Relaxed structures: Mo0.5W0.5Se2 on HfSSe

In the stack, the two sheets are strained by up to about 3% to share a cell.

The stack (Hf13Mo8S13Se45W8), relaxed in r2SCAN+rVV10:
87
Lattice="13.2654 0 0 6.6333 11.4878 0 0 0 23.8407" pbc="T T F"
S 7.654 0.295 6.996
S 4.082 1.178 6.996
S 13.776 2.061 6.996
S 10.204 2.946 6.996
S 6.633 3.829 6.997
S 3.062 4.712 6.996
S 12.756 5.597 6.996
S 9.183 6.481 6.996
S 5.612 7.363 6.996
S 15.306 8.248 6.996
S 11.735 9.131 6.996
S 8.163 10.015 6.996
S 17.858 10.898 6.996
Hf 0 0 8.388
Hf 9.694 0.884 8.387
Hf 6.122 1.767 8.387
Hf 2.551 2.651 8.387
Hf 12.245 3.534 8.387
Hf 8.674 4.418 8.387
Hf 5.102 5.302 8.387
Hf 14.796 6.186 8.386
Hf 11.225 7.069 8.386
Hf 7.653 7.953 8.387
Hf 17.348 8.837 8.387
Hf 13.776 9.72 8.386
Hf 10.204 10.604 8.386
Se 2.042 0.586 9.992
Se 11.733 1.475 9.991
Se 8.163 2.359 9.999
Se 4.594 3.239 9.998
Se 14.289 4.124 9.993
Se 10.715 5.011 9.997
Se 7.142 5.891 10.001
Se 16.837 6.774 9.999
Se 13.267 7.659 9.999
Se 9.693 8.54 9.998
Se 6.12 9.424 9.995
Se 15.814 10.311 9.997
Se 12.246 11.192 9.999
Se 1.969 1.131 13.525
Se 5.282 1.129 13.514
Se 8.603 1.126 13.518
Se 11.917 1.125 13.523
Se 3.623 4.001 13.515
Se 6.943 3.999 13.514
Se 10.256 3.995 13.516
Se 13.574 3.999 13.523
Se 5.288 6.873 13.515
Se 8.601 6.87 13.512
Se 11.917 6.871 13.517
Se 15.232 6.87 13.514
Se 6.946 9.743 13.519
Se 10.262 9.746 13.518
Se 13.575 9.742 13.513
Se 16.896 9.742 13.519
Mo 0.305 0.167 15.18
W 3.632 0.174 15.177
Mo 6.937 0.167 15.176
W 10.265 0.172 15.178
W 1.974 3.047 15.179
Mo 5.279 3.04 15.176
W 8.606 3.045 15.176
Mo 11.911 3.038 15.179
Mo 3.621 5.912 15.176
W 6.949 5.917 15.175
Mo 10.254 5.91 15.176
W 13.581 5.918 15.177
W 5.292 8.789 15.177
Mo 8.597 8.783 15.177
W 11.924 8.789 15.176
Mo 15.229 8.783 15.176
Se 1.969 1.128 16.836
Se 5.283 1.127 16.838
Se 8.602 1.128 16.835
Se 11.916 1.127 16.839
Se 3.626 3.999 16.838
Se 6.944 4 16.834
Se 10.258 3.999 16.838
Se 13.577 4 16.836
Se 5.286 6.872 16.834
Se 8.6 6.871 16.838
Se 11.918 6.872 16.835
Se 15.232 6.871 16.838
Se 6.942 9.743 16.838
Se 10.261 9.743 16.835
Se 13.575 9.743 16.838
Se 16.894 9.743 16.835
